Relaxed structures: Fm-3m Au(111) on P63mc CuI(0001)A

9 cells of Au(111) on 4 of CuI(0001)A, with [01-1] along [11-20]; the film is strained by −3.3% and −3.3% in the plane and +4.5% along its normal. The learned potential PET-MAD placed the film on the substrate, for up to three pairs of terminations. DFT then relaxed up to 6 Å on each side of the interface, with the rest of the substrate held and the rest of the film rigid, and the same atoms of each slab alone.

The interface (45 Au, 28 Cu and 28 I atoms), relaxed in r2SCAN+rVV10:
101
Lattice="8.4318 0 0 -4.2159 7.3022 0 0 0 48" pbc="T T F"
I 2.117 1.136 6.841
I -0.049 4.907 6.831
I 6.332 1.219 6.915
I 4.294 4.907 6.853
Cu 2.114 3.651 7.569
Cu -0.004 2.416 7.804
Cu 4.243 2.422 7.806
Cu 2.125 6.109 7.809
Cu -2.081 6.076 7.971
I 0 2.435 10.437
I 4.213 2.435 10.439
I 2.106 6.084 10.438
I -2.109 6.086 10.507
Cu 2.108 1.217 11.347
Cu 6.324 1.217 11.347
Cu 0 4.868 11.347
Cu 4.216 4.868 11.347
I 2.108 1.217 13.93
I 6.324 1.217 13.93
I 0 4.868 13.93
I 4.216 4.868 13.93
Cu 0 2.434 14.829
Cu 4.216 2.434 14.829
Cu -2.108 6.085 14.829
Cu 2.108 6.085 14.829
I 0 2.434 17.412
I 4.216 2.434 17.412
I -2.108 6.085 17.412
I 2.108 6.085 17.412
Cu 2.108 1.217 18.311
Cu 6.324 1.217 18.311
Cu 0 4.868 18.311
Cu 4.216 4.868 18.311
I 2.108 1.217 20.894
I 6.324 1.217 20.894
I 0 4.868 20.894
I 4.216 4.868 20.894
Cu 0 2.434 21.793
Cu 4.216 2.434 21.793
Cu -2.108 6.085 21.793
Cu 2.108 6.085 21.793
I 0.008 2.431 24.373
I 4.193 2.431 24.374
I -2.116 6.109 24.374
I 2.1 6.092 24.37
Cu 6.312 1.249 25.267
Cu -0.032 4.865 25.266
Cu 4.225 4.864 25.265
Cu 2.096 1.225 25.363
I 6.317 1.15 27.812
I 0.06 4.917 27.81
I 4.129 4.925 27.81
I 2.101 1.227 27.927
Cu -0.266 2.596 28.943
Cu 4.46 2.593 28.931
Cu -2.117 5.813 28.928
Au -2.105 3.661 30.798
Au -0.701 1.219 31.128
Au 2.109 1.229 31.099
Au 4.927 1.212 31.098
Au 0.712 3.667 31.126
Au 3.505 3.669 31.108
Au -3.521 6.102 31.108
Au -0.684 6.098 31.096
Au 2.113 6.095 31.139
Au 0.764 2.017 33.613
Au 3.576 2.017 33.595
Au 6.379 2.028 33.587
Au 2.171 4.448 33.601
Au 4.991 4.444 33.569
Au -0.653 4.452 33.588
Au -2.046 6.884 33.595
Au 0.757 6.889 33.588
Au 3.578 6.884 33.602
Au 0.859 0.351 36.069
Au 3.669 0.351 36.069
Au 6.48 0.351 36.069
Au -0.547 2.785 36.069
Au 2.264 2.785 36.069
Au 5.075 2.785 36.069
Au -1.952 5.219 36.069
Au 0.859 5.219 36.069
Au 3.669 5.219 36.069
Au -0.542 1.159 38.559
Au 2.269 1.159 38.559
Au 5.08 1.159 38.559
Au -1.947 3.593 38.559
Au 0.864 3.593 38.559
Au 3.674 3.593 38.559
Au -3.352 6.027 38.559
Au -0.542 6.027 38.559
Au 2.269 6.027 38.559
Au 0.864 1.972 41.111
Au 3.674 1.972 41.111
Au 6.485 1.972 41.111
Au -0.542 4.406 41.111
Au 2.269 4.406 41.111
Au 5.079 4.406 41.111
Au -1.947 6.84 41.111
Au 0.864 6.84 41.111
Au 3.674 6.84 41.111

The slab of P63mc CuI(0001)A alone (28 Cu and 28 I atoms), relaxed in r2SCAN+rVV10:
56
Lattice="8.4318 0 0 -4.2159 7.3022 0 0 0 34.56" pbc="T T F"
I 2.117 1.136 6.693
I -0.049 4.907 6.682
I 4.294 4.907 6.704
I 6.332 1.219 6.766
Cu 2.114 3.651 7.42
Cu -0.004 2.416 7.655
Cu 4.243 2.422 7.657
Cu 2.125 6.109 7.661
Cu -2.081 6.076 7.822
I 0 2.435 10.289
I 4.213 2.435 10.291
I 2.106 6.084 10.29
I -2.109 6.086 10.359
Cu 2.108 1.217 11.198
Cu 6.324 1.217 11.198
Cu 0 4.868 11.198
Cu 4.216 4.868 11.198
I 2.108 1.217 13.781
I 6.324 1.217 13.781
I 0 4.868 13.781
I 4.216 4.868 13.781
Cu 0 2.434 14.68
Cu 4.216 2.434 14.68
Cu -2.108 6.085 14.68
Cu 2.108 6.085 14.68
I 0 2.434 17.263
I 4.216 2.434 17.263
I -2.108 6.085 17.263
I 2.108 6.085 17.263
Cu 2.108 1.217 18.162
Cu 6.324 1.217 18.162
Cu 0 4.868 18.162
Cu 4.216 4.868 18.162
I 2.108 1.217 20.745
I 6.324 1.217 20.745
I 0 4.868 20.745
I 4.216 4.868 20.745
Cu 0 2.434 21.644
Cu 4.216 2.434 21.644
Cu -2.108 6.085 21.644
Cu 2.108 6.085 21.644
I 0.166 2.341 24.208
I 4.324 2.41 24.228
I -2.035 6.004 24.229
I 2.161 6.054 24.244
Cu 6.557 1.175 25.309
Cu 0.149 4.695 25.313
Cu 2.39 1.06 25.392
Cu 4.303 4.819 25.395
Cu -0.576 2.769 26.912
Cu 3.848 2.683 27.021
Cu -2.509 6.265 27.017
I 5.925 1.331 27.77
I 1.662 1.468 27.809
I -0.298 5.156 27.779
I 3.802 5.101 27.878

The strained slab of Fm-3m Au(111) alone (45 Au atoms), relaxed in r2SCAN+rVV10:
45
Lattice="8.4318 0 0 -4.2159 7.3022 0 0 0 24" pbc="T T F"
Au 2.068 1.262 7.03
Au 4.879 1.262 7.029
Au 7.689 1.262 7.029
Au 0.663 3.696 7.029
Au 3.473 3.696 7.029
Au 6.284 3.696 7.029
Au -0.743 6.13 7.029
Au 2.068 6.13 7.029
Au 4.879 6.13 7.029
Au 0.696 2.067 9.53
Au 3.507 2.067 9.53
Au 6.318 2.068 9.529
Au -0.709 4.502 9.529
Au 2.102 4.502 9.53
Au 4.912 4.502 9.53
Au -2.114 6.936 9.53
Au 0.696 6.936 9.529
Au 3.507 6.936 9.529
Au 0.75 0.429 12.006
Au 3.561 0.429 12.006
Au 6.371 0.429 12.006
Au -0.655 2.863 12.006
Au 2.155 2.863 12.006
Au 4.966 2.863 12.006
Au -2.061 5.297 12.006
Au 0.75 5.297 12.006
Au 3.561 5.297 12.006
Au -0.65 1.238 14.496
Au 2.16 1.238 14.496
Au 4.971 1.238 14.496
Au -2.056 3.672 14.496
Au 0.755 3.672 14.496
Au 3.566 3.672 14.496
Au -3.461 6.106 14.496
Au -0.65 6.106 14.496
Au 2.16 6.106 14.496
Au 0.755 2.051 17.048
Au 3.565 2.051 17.048
Au 6.376 2.051 17.048
Au -0.65 4.485 17.048
Au 2.16 4.485 17.048
Au 4.971 4.485 17.048
Au -2.056 6.919 17.048
Au 0.755 6.919 17.048
Au 3.565 6.919 17.048

The interface (45 Au, 28 Cu and 28 I atoms), relaxed in r2SCAN+rVV10:
101
Lattice="8.4318 0 0 -4.2159 7.3022 0 0 0 50.4" pbc="T T F"
I 2.118 1.129 6.66
I -0.067 4.915 6.661
I 4.31 4.908 6.662
Cu -2.094 6.086 7.77
Cu 0.807 2.893 7.903
Cu 3.43 2.89 7.908
Cu 2.121 5.162 7.904
I 0.019 2.446 10.315
I 4.207 2.445 10.317
I -2.103 6.089 10.332
I 2.113 6.071 10.316
Cu 2.115 1.213 11.222
Cu 6.332 1.219 11.187
Cu 0.001 4.875 11.222
Cu 4.229 4.874 11.222
I 2.108 1.217 13.799
I 6.324 1.217 13.799
I 0 4.868 13.799
I 4.216 4.868 13.799
Cu 0 2.434 14.698
Cu 4.216 2.434 14.698
Cu -2.108 6.085 14.698
Cu 2.108 6.085 14.698
I 0 2.434 17.281
I 4.216 2.434 17.281
I -2.108 6.085 17.281
I 2.108 6.085 17.281
Cu 2.108 1.217 18.18
Cu 6.324 1.217 18.18
Cu 0 4.868 18.18
Cu 4.216 4.868 18.18
I 2.108 1.217 20.763
I 6.324 1.217 20.763
I 0 4.868 20.763
I 4.216 4.868 20.763
Cu 0 2.434 21.662
Cu 4.216 2.434 21.662
Cu -2.108 6.085 21.662
Cu 2.108 6.085 21.662
I 0 2.434 24.245
I 4.216 2.434 24.245
I -2.108 6.085 24.245
I 2.108 6.085 24.245
Cu 6.377 1.141 25.297
Cu 2.121 1.217 25.396
Cu 4.278 4.84 25.411
Cu 0.091 4.861 25.372
Cu 3.637 2.817 26.896
Cu -2.684 6.397 26.913
Cu 1.55 6.401 26.948
I 5.789 1.549 27.737
I 1.691 1.473 27.903
I -0.522 5.128 27.86
I 3.684 5.2 27.931
Cu -0.477 2.743 28.756
I -0.49 1.644 30.956
Au 1.161 0.225 33.734
Au 3.956 0.236 33.671
Au 2.562 2.671 33.7
Au 5.351 2.673 33.703
Au -1.667 5.113 33.676
Au 1.148 5.11 33.719
Au 3.959 5.102 33.685
Au 6.752 0.221 33.782
Au -0.255 2.692 33.774
Au -0.197 1.007 36.223
Au 2.612 1.01 36.213
Au 5.414 1.015 36.222
Au -1.612 3.446 36.208
Au 1.204 3.442 36.212
Au 4.015 3.446 36.227
Au -3.012 5.873 36.219
Au -0.204 5.88 36.217
Au 2.612 5.873 36.23
Au 1.307 1.762 38.699
Au 4.117 1.762 38.699
Au 6.928 1.762 38.699
Au -0.098 4.196 38.699
Au 2.712 4.196 38.699
Au 5.523 4.196 38.699
Au -1.504 6.63 38.699
Au 1.307 6.63 38.699
Au 4.117 6.63 38.699
Au 1.312 0.137 41.189
Au 4.123 0.137 41.189
Au 6.933 0.137 41.189
Au -0.093 2.571 41.189
Au 2.717 2.571 41.189
Au 5.528 2.571 41.189
Au -1.498 5.005 41.189
Au 1.312 5.005 41.189
Au 4.123 5.005 41.189
Au -0.093 0.95 43.741
Au 2.717 0.95 43.741
Au 5.528 0.95 43.741
Au -1.499 3.384 43.741
Au 1.312 3.384 43.741
Au 4.122 3.384 43.741
Au -2.904 5.818 43.741
Au -0.093 5.818 43.741
Au 2.717 5.818 43.741

The slab of P63mc CuI(0001)A alone (28 Cu and 28 I atoms), relaxed in r2SCAN+rVV10:
56
Lattice="8.4318 0 0 -4.2159 7.3022 0 0 0 38.4" pbc="T T F"
I 2.118 1.129 6.876
I -0.067 4.915 6.877
I 4.31 4.908 6.878
Cu -2.094 6.086 7.986
Cu 0.807 2.893 8.119
Cu 3.43 2.89 8.123
Cu 2.121 5.162 8.12
I 0.019 2.446 10.531
I 4.207 2.445 10.533
I -2.103 6.089 10.547
I 2.113 6.071 10.531
Cu 2.115 1.213 11.438
Cu 6.332 1.219 11.402
Cu 0.001 4.875 11.438
Cu 4.229 4.874 11.438
I 2.108 1.217 14.015
I 6.324 1.217 14.015
I 0 4.868 14.015
I 4.216 4.868 14.015
Cu 0 2.434 14.914
Cu 4.216 2.434 14.914
Cu -2.108 6.085 14.914
Cu 2.108 6.085 14.914
I 0 2.434 17.497
I 4.216 2.434 17.497
I -2.108 6.085 17.497
I 2.108 6.085 17.497
Cu 2.108 1.217 18.396
Cu 6.324 1.217 18.396
Cu 0 4.868 18.396
Cu 4.216 4.868 18.396
I 2.108 1.217 20.979
I 6.324 1.217 20.979
I 0 4.868 20.979
I 4.216 4.868 20.979
Cu 0 2.434 21.878
Cu 4.216 2.434 21.878
Cu -2.108 6.085 21.878
Cu 2.108 6.085 21.878
I 0 2.434 24.461
I 4.216 2.434 24.461
I -2.108 6.085 24.461
I 2.108 6.085 24.461
Cu 6.38 1.133 25.553
Cu 2.112 1.216 25.648
Cu 4.293 4.819 25.625
Cu 0.101 4.858 25.559
Cu -2.672 6.397 27.148
Cu 3.666 2.757 27.153
Cu 1.525 6.413 27.171
I 5.853 1.545 28.008
I -0.526 5.096 28.021
I 3.675 5.177 28.112
I 1.666 1.469 28.157
Cu -0.458 2.724 29.122
I -0.4 2.419 31.514
